Relaxed structures from a DFT study of the aqueous equilibrium [TiO(OH)4]²⁻ + Cl⁻ + H⁺ ⇌ [TiO2Cl(OH)]²⁻ + 2 H2O

They can include metastable forms and fragments. Learned potentials proposed many of the starting structures.

A dissolved species (1 Cl, 1 H, 3 O and 1 Ti atoms, charge -2, singlet), relaxed in B3LYP-D4 in a continuum of water:
6
pbc="F F F"
Ti 0.314 0.153 0.263
Cl -0.687 2.321 0.278
O -1.021 -1.095 -0.329
O 1.67 0.172 -0.806
O 0.786 -0.269 1.872
H -1.062 -1.283 -1.278

A dissolved species with 12 outer waters (1 Cl, 25 H, 15 O and 1 Ti atoms, charge -2, singlet), relaxed in B3LYP-D4 in a continuum of water:
42
pbc="F F F"
Ti -0.896 -0.609 -0.091
Cl -2.148 1.383 0.04
O -2.116 -2.015 -0.349
O 0.228 -0.496 -1.417
O -0.043 -0.847 1.41
H -2.506 -2.098 -1.251
O 2.71 -1.424 -1.38
H 2.729 -2.214 -1.94
H 1.766 -1.087 -1.436
O 1.386 3.252 0.336
H 2.263 3.657 0.409
H 1.369 2.55 1.038
O -1.104 2.414 -3.702
H -0.8 2.847 -4.513
H -0.3 2.369 -3.119
O 1.073 1.987 -2.123
H 0.803 1.072 -1.847
H 1.181 2.473 -1.273
O 1.262 1.338 2.275
H 0.794 0.526 1.931
H 2.154 1.012 2.533
O -1.065 -0.424 -3.779
H -1.192 0.545 -3.882
H -0.55 -0.494 -2.928
O 2.434 -1.923 1.354
H 1.505 -1.569 1.413
H 2.645 -1.825 0.397
O -1.48 -1.328 3.594
H -1.061 -2.07 4.054
H -0.901 -1.159 2.793
O 3.685 0.033 2.77
H 4.412 0.391 2.238
H 3.314 -0.715 2.228
O -3.163 -1.938 -2.943
H -3.143 -2.756 -3.462
H -2.44 -1.372 -3.324
O -1.185 2.456 3.063
H -1.609 2.172 2.234
H -0.266 2.128 2.962
O -3.634 -2.181 1.973
H -3.168 -2.157 1.105
H -2.939 -1.905 2.61

A dissolved species with 12 outer waters (1 Cl, 25 H, 15 O and 1 Ti atoms, charge -2, singlet), relaxed in B3LYP-D4 in a continuum of water:
42
pbc="F F F"
Ti -1.685 -0.23 -0.659
Cl -3.402 1.255 -1.263
O -2.101 -1.944 -1.296
O -0.189 0.324 -1.351
O -1.565 -0.288 1.085
H -1.689 -2.284 -2.125
O -3.094 -3.74 0.533
H -3.013 -3.207 1.355
H -2.738 -3.138 -0.165
O 2.813 2.087 0.682
H 2.41 1.918 1.561
H 2.072 2.444 0.13
O 2.195 -0.43 -0.375
H 2.556 0.416 -0.019
H 1.304 -0.164 -0.744
O 0.714 -0.592 -3.715
H 1.646 -0.815 -3.496
H 0.358 -0.207 -2.867
O -2.778 -1.974 2.721
H -2.314 -1.314 2.123
H -2.094 -2.275 3.336
O -0.868 -2.798 -3.645
H -0.23 -2.038 -3.722
H -0.315 -3.574 -3.472
O -1.213 3.96 0.732
H -0.892 4.75 1.191
H -1.234 3.248 1.428
O 0.855 -1.053 2.025
H 1.408 -0.98 1.216
H -0.054 -0.806 1.699
O 3.298 -1.188 -2.748
H 3.951 -0.526 -3.02
H 2.997 -0.897 -1.848
O -1.23 1.942 2.536
H -0.3 1.848 2.834
H -1.385 1.119 1.991
O 0.724 2.844 -0.939
H 0.043 3.281 -0.376
H 0.363 1.933 -1.107
O 1.482 1.362 3.058
H 1.305 0.421 2.779
H 1.893 1.31 3.933
